Relaxed structures from a DFT study of Cl on O's site in amorphous Ga-Zn oxide (Ga:Zn = 1:1)

They can include metastable forms and reference structures, such as a clean host or a free molecule. Learned potentials proposed many of the starting structures, and made any amorphous part.

A periodic cell (ClGa36O89Zn36, charge -1), relaxed in r2SCAN:
162
Lattice="12.6629 0 0 0 12.6629 0 0 0 12.6629" pbc="T T T"
Ga 1.285 5.211 0.075
Zn 4.147 6.457 0.057
O 12.036 12.047 0.112
O 1.055 7.032 0.225
Ga 0.597 10.67 0.327
O 6.508 1.55 0.404
Ga 3.678 9.937 0.397
Zn 7.618 12.469 0.397
Zn 2.362 0.469 0.512
O 9.249 0.846 0.457
O 2.349 11.188 0.464
O 3.521 1.998 0.585
Ga 12.329 7.875 1.074
Ga 10.85 0.406 1.18
O 11.852 1.964 1.281
O 7.981 3.72 1.308
O 0.413 4.18 1.405
O 8.817 6.381 1.449
Ga 6.948 6.365 1.487
Ga 9.511 4.617 1.608
Ga 7.702 9.554 1.578
O 0.37 9.488 1.706
O 7.061 11.258 1.768
O 6.519 8.163 2.01
O 4.083 6.529 2.077
O 3.758 9.389 2.116
O 1.366 0.56 2.216
Zn 6.802 2.565 2.209
Ga 3.76 2.257 2.394
O 11.593 6.911 2.397
Ga 0.604 2.309 2.478
O 5.093 3.463 2.481
O 9.293 9.212 2.564
O 10.455 12.21 2.748
Ga 4.842 8.069 2.779
O 4.211 0.512 2.945
Zn 1.896 9.321 2.918
O 10.555 4.265 3.026
Zn 12.286 5.205 3.014
Zn 9.812 7.326 2.991
O 2.266 2.999 3.115
Ga 4.634 5.109 3.141
O 6.444 5.66 3.146
Zn 5.989 12.268 3.094
O 7.247 1.165 3.536
Ga 10.128 10.533 3.513
Ga 2.524 12.596 3.504
Zn 9.022 0.401 3.845
O 2.435 10.825 4.028
O 12.53 2.442 4.205
O 1.391 8.06 4.285
O 8.929 6.46 4.421
Zn 10.194 3.249 4.609
Ga 7.58 5.299 4.586
O 4.723 8.268 4.601
O 11.494 10.016 4.615
O 5.857 11.037 4.551
O 8.089 3.541 4.721
O 3.665 5.237 4.672
O 8.872 11.274 4.687
O 0.565 5.23 4.825
Zn 1.509 3.445 4.887
Zn 4.181 10.227 4.882
Zn 2.253 6.502 5.056
Ga 12.517 8.546 5.126
O 2.172 0.557 5.195
O 10.176 1.323 5.24
Ga 6.943 2.154 5.178
Zn 12.258 0.952 5.294
O 5.2 2.54 5.368
O 11.241 7.259 5.388
Ga 7.378 10.55 5.464
O 7.571 8.703 5.57
Ga 6.036 7.687 5.797
Zn 9.319 7.768 5.789
Zn 1.659 11.339 5.835
O 6.446 5.887 5.945
Zn 3.749 1.372 5.952
Zn 4.352 4.187 6.136
Ga 11.884 5.665 6.074
O 10.801 4.186 6.262
O 2.603 3.091 6.427
O 12.619 12.092 6.384
O 7.566 0.938 6.453
Zn 11.193 10.641 6.511
O 3.199 10.4 6.603
Ga 9.391 0.808 6.845
O 0.136 9.198 6.887
O 2.517 6.98 6.974
O 4.545 0.141 7.196
O 7.097 11.016 7.215
O 5.353 8.182 7.438
Zn 3.352 8.628 7.408
O 9.974 11.87 7.501
O 8.024 3.689 7.729
Zn 6.688 5.01 7.729
Ga 6.321 12.649 7.66
Ga 9.806 3.927 7.763
O 12.327 6.178 7.789
Cl 9.148 6.515 7.798
O 4.924 4.208 7.938
Zn 0.572 0.119 8.104
O 0.322 2.091 8.08
Ga 1.882 3.024 8.092
Ga 9.708 9.062 8.072
Ga 12.574 7.971 8.243
Ga 3.721 11.312 8.181
O 9.833 1.967 8.263
Zn 6.517 9.6 8.45
Ga 2.285 6.29 8.634
O 2.312 12.314 8.861
Zn 5.117 2.616 8.961
O 1.646 4.606 8.985
Zn 5.234 6.878 8.961
O 6.477 1.227 9.067
O 3.302 9.585 9.144
O 5.394 11.259 9.102
Zn 7.973 2.389 9.188
Zn 11.494 2.173 9.325
O 11.197 8.671 9.273
O 8.32 9.146 9.305
Zn 10.337 11.709 9.312
O 3.122 2.44 9.375
O 10.685 4.263 9.429
O 6.742 5.814 9.515
Zn 12.491 5.132 9.576
O 1.073 7.382 9.579
O 12.002 12.604 9.588
O 3.678 6.259 9.809
Zn 7.73 7.401 10.088
O 5.955 8.424 10.065
Ga 2.8 0.817 10.174
Zn 3.427 4.379 10.476
Ga 4.389 9.155 10.541
Ga 5.654 11.917 10.79
O 5.167 3.4 10.928
O 8.187 3.457 10.862
Ga 9.602 4.695 10.912
O 10.187 10.752 10.889
Ga 11.385 9.375 10.985
Zn 8.312 10.206 11.044
O 4.416 0.585 11.083
O 9.063 6.402 11.052
Zn 6.549 4.785 11.151
O 7.392 11.891 11.223
Ga 12.417 0.432 11.286
O 11.5 2.024 11.259
Zn 1.592 8.092 11.286
O 0.152 4.54 11.43
O 0.493 9.76 11.383
O 1.522 0.84 11.462
O 4.852 10.521 11.783
O 3.446 8.342 11.996
Ga 4.993 2.044 12.161
O 3.008 4.978 12.276
O 11.086 8.281 12.435
Zn 8.361 2.434 12.519
O 8.121 9.027 12.541
Ga 11.908 3.317 12.576
O 10.309 4.276 12.607
O 6.066 5.977 12.615
Zn 9.343 7.528 12.571

A periodic cell (ClGa36O89Zn36, charge -1), relaxed in HSE06:
162
Lattice="12.6629 0 0 0 12.6629 0 0 0 12.6629" pbc="T T T"
Ga 1.277 5.215 0.073
Zn 4.148 6.448 0.065
O 12.04 12.048 0.112
O 1.047 7.031 0.22
Ga 0.593 10.667 0.328
O 9.262 0.833 0.439
O 6.511 1.552 0.4
Ga 3.666 9.924 0.393
Zn 7.619 12.471 0.394
Zn 2.378 0.457 0.506
O 2.344 11.175 0.463
O 3.537 1.989 0.574
Ga 12.326 7.874 1.068
Ga 10.853 0.404 1.179
O 11.861 1.956 1.283
O 8.001 3.698 1.323
O 0.412 4.179 1.397
O 8.81 6.371 1.446
Ga 6.944 6.369 1.489
Ga 9.512 4.615 1.61
Ga 7.706 9.552 1.582
O 0.369 9.482 1.698
O 7.068 11.254 1.767
O 6.521 8.163 2.011
O 4.095 6.529 2.082
O 3.753 9.371 2.104
O 1.385 0.554 2.209
Zn 6.788 2.568 2.204
Ga 3.757 2.255 2.379
O 11.591 6.904 2.383
Ga 0.609 2.287 2.481
O 5.082 3.464 2.484
O 9.291 9.216 2.57
O 10.45 12.208 2.744
Ga 4.846 8.07 2.777
O 4.217 0.513 2.921
Zn 1.89 9.317 2.922
O 10.549 4.262 3.03
Zn 12.281 5.199 3.01
Zn 9.812 7.324 2.979
O 2.265 2.993 3.097
Ga 4.632 5.109 3.143
O 6.441 5.652 3.14
Zn 5.999 12.265 3.096
O 7.252 1.173 3.539
Ga 10.126 10.535 3.514
Ga 2.542 12.592 3.492
Zn 9.023 0.396 3.854
O 2.45 10.825 4.016
O 12.551 2.42 4.202
O 1.377 8.062 4.292
O 8.918 6.467 4.409
Zn 10.149 3.279 4.626
Ga 7.57 5.313 4.584
O 4.743 8.279 4.594
O 11.489 10.013 4.611
O 5.864 11.05 4.565
O 8.07 3.556 4.734
O 3.665 5.24 4.669
O 8.87 11.271 4.684
O 0.56 5.223 4.829
Zn 1.511 3.433 4.877
Zn 4.189 10.229 4.884
Zn 2.24 6.497 5.065
Ga 12.506 8.546 5.133
O 2.204 0.549 5.177
O 10.165 1.337 5.246
Ga 6.942 2.153 5.175
Zn 12.221 0.948 5.296
O 5.203 2.532 5.359
O 11.239 7.253 5.382
Ga 7.382 10.558 5.476
O 7.569 8.716 5.591
Ga 6.037 7.7 5.805
Zn 9.312 7.759 5.786
Zn 1.674 11.356 5.818
O 6.454 5.907 5.945
Zn 3.761 1.366 5.956
Zn 4.343 4.169 6.128
Ga 11.885 5.667 6.074
O 10.794 4.198 6.27
O 2.597 3.082 6.428
O 12.632 12.096 6.383
O 7.57 0.951 6.456
Zn 11.195 10.644 6.509
O 3.205 10.411 6.604
Ga 9.389 0.816 6.852
O 0.124 9.188 6.89
O 2.511 6.989 6.979
O 4.552 0.146 7.211
O 7.099 11.031 7.222
O 5.346 8.188 7.438
Zn 3.347 8.638 7.41
O 9.981 11.886 7.502
O 8.043 3.702 7.747
Zn 6.693 5.004 7.721
Ga 6.325 12.658 7.662
Ga 9.818 3.934 7.777
O 12.325 6.182 7.784
Cl 9.159 6.524 7.802
O 4.938 4.195 7.921
Zn 0.571 0.122 8.111
O 0.329 2.09 8.091
Ga 1.88 3.024 8.092
Ga 9.707 9.061 8.094
Ga 12.561 7.969 8.244
Ga 3.723 11.316 8.181
O 9.838 1.972 8.266
Zn 6.512 9.602 8.45
Ga 2.27 6.287 8.626
O 2.322 12.325 8.857
Zn 5.113 2.616 8.965
O 1.631 4.606 8.967
Zn 5.225 6.887 8.971
O 6.488 1.235 9.058
O 3.298 9.593 9.145
O 5.388 11.253 9.106
Zn 7.984 2.394 9.192
Zn 11.498 2.169 9.332
O 11.196 8.66 9.286
O 8.309 9.14 9.31
Zn 10.348 11.729 9.317
O 3.115 2.447 9.38
O 10.686 4.268 9.438
O 6.732 5.818 9.504
Zn 12.49 5.141 9.581
O 1.067 7.38 9.572
O 12.007 12.618 9.603
O 3.665 6.247 9.788
Zn 7.728 7.392 10.076
O 5.942 8.426 10.069
Ga 2.807 0.822 10.17
Zn 3.427 4.381 10.479
Ga 4.383 9.166 10.538
Ga 5.646 11.906 10.79
O 5.169 3.402 10.93
O 8.195 3.456 10.87
Ga 9.606 4.689 10.92
O 10.184 10.74 10.874
Ga 11.381 9.371 10.989
O 4.426 0.589 11.068
Zn 6.553 4.789 11.143
O 9.049 6.387 11.057
Zn 8.313 10.201 11.051
O 7.376 11.878 11.229
Ga 12.431 0.439 11.297
O 11.528 2.031 11.268
Zn 1.584 8.091 11.281
O 0.144 4.55 11.436
O 0.481 9.757 11.391
O 1.536 0.823 11.459
O 4.834 10.524 11.784
O 3.442 8.344 11.985
Ga 5.003 2.04 12.151
O 2.996 4.984 12.274
O 11.084 8.276 12.434
Zn 8.368 2.431 12.528
Ga 11.914 3.323 12.587
O 10.311 4.269 12.613
O 6.067 5.97 12.622
Zn 9.341 7.52 12.567
O 8.127 9.025 12.55
